Relaxed crystal structures

TaRhPt (Pnma), relaxed in r2SCAN:
{"group": "Pnma", "cell": {"a": 4.797, "b": 4.617, "c": 8.443}, "sites": [["Ta", "4c", 0.2807, 0.25, 0.0034], ["Rh", "4c", 0.3019, 0.25, 0.3399], ["Pt", "4c", 0.3112, 0.25, 0.6666]]}

TaIr2 (Pnma), relaxed in r2SCAN:
{"group": "Pnma", "cell": {"a": 5.559, "b": 3.946, "c": 8.364}, "sites": [["Ta", "4c", 0.348, 0.25, 0.0967], ["Ir", "4c", 0.8651, 0.25, 0.0795], ["Ir", "4c", 0.888, 0.25, 0.7424]]}

TaPt2 (P-3m1), relaxed in r2SCAN:
{"group": "P-3m1", "cell": {"a": 2.844, "c": 6.875}, "sites": [["Ta", "1a", 0, 0, 0], ["Pt", "2d", "1/3", "2/3", 0.3251]]}

TaPt2 (P-3m1), relaxed in r2SCAN:
{"group": "P-3m1", "cell": {"a": 2.839, "c": 13.957}, "sites": [["Ta", "2d", "1/3", "2/3", 0.0921], ["Pt", "2c", 0, 0, 0.2495], ["Pt", "2d", "1/3", "2/3", 0.582]]}

TaOsIr (Pnma), relaxed in r2SCAN:
{"group": "Pnma", "cell": {"a": 4.849, "b": 4.501, "c": 8.526}, "sites": [["Ta", "4c", 0.2974, 0.25, -0.0254], ["Os", "4c", 0.3754, 0.25, 0.313], ["Ir", "4c", 0.2967, 0.25, 0.6565]]}

TaIr2 (Pnma), relaxed in LDA:
{"group": "Pnma", "cell": {"a": 5.504, "b": 3.899, "c": 8.295}, "sites": [["Ta", "4c", 0.3503, 0.25, 0.0962], ["Ir", "4c", 0.8655, 0.25, 0.0794], ["Ir", "4c", 0.8854, 0.25, 0.7442]]}

TaOsB (Pnma), relaxed in r2SCAN:
{"group": "Pnma", "cell": {"a": 5.937, "b": 3.572, "c": 7.107}, "sites": [["Ta", "4c", 0.0257, 0.25, 0.1786], ["Os", "4c", 0.1584, 0.25, 0.5597], ["B", "4c", 0.2818, 0.25, 0.865]]}

TaIrAu (Pnma), relaxed in r2SCAN:
{"group": "Pnma", "cell": {"a": 4.874, "b": 4.617, "c": 8.626}, "sites": [["Ta", "4c", 0.3263, 0.25, 0.1438], ["Ir", "4c", 0.827, 0.25, 0.0143], ["Au", "4c", 0.8242, 0.25, 0.6762]]}

TaPt2 (Pnma), relaxed in r2SCAN:
{"group": "Pnma", "cell": {"a": 4.945, "b": 4.515, "c": 8.54}, "sites": [["Ta", "4c", 0.3292, 0.25, 0.148], ["Pt", "4c", 0.8336, 0.25, 0.0158], ["Pt", "4c", 0.8456, 0.25, 0.6736]]}
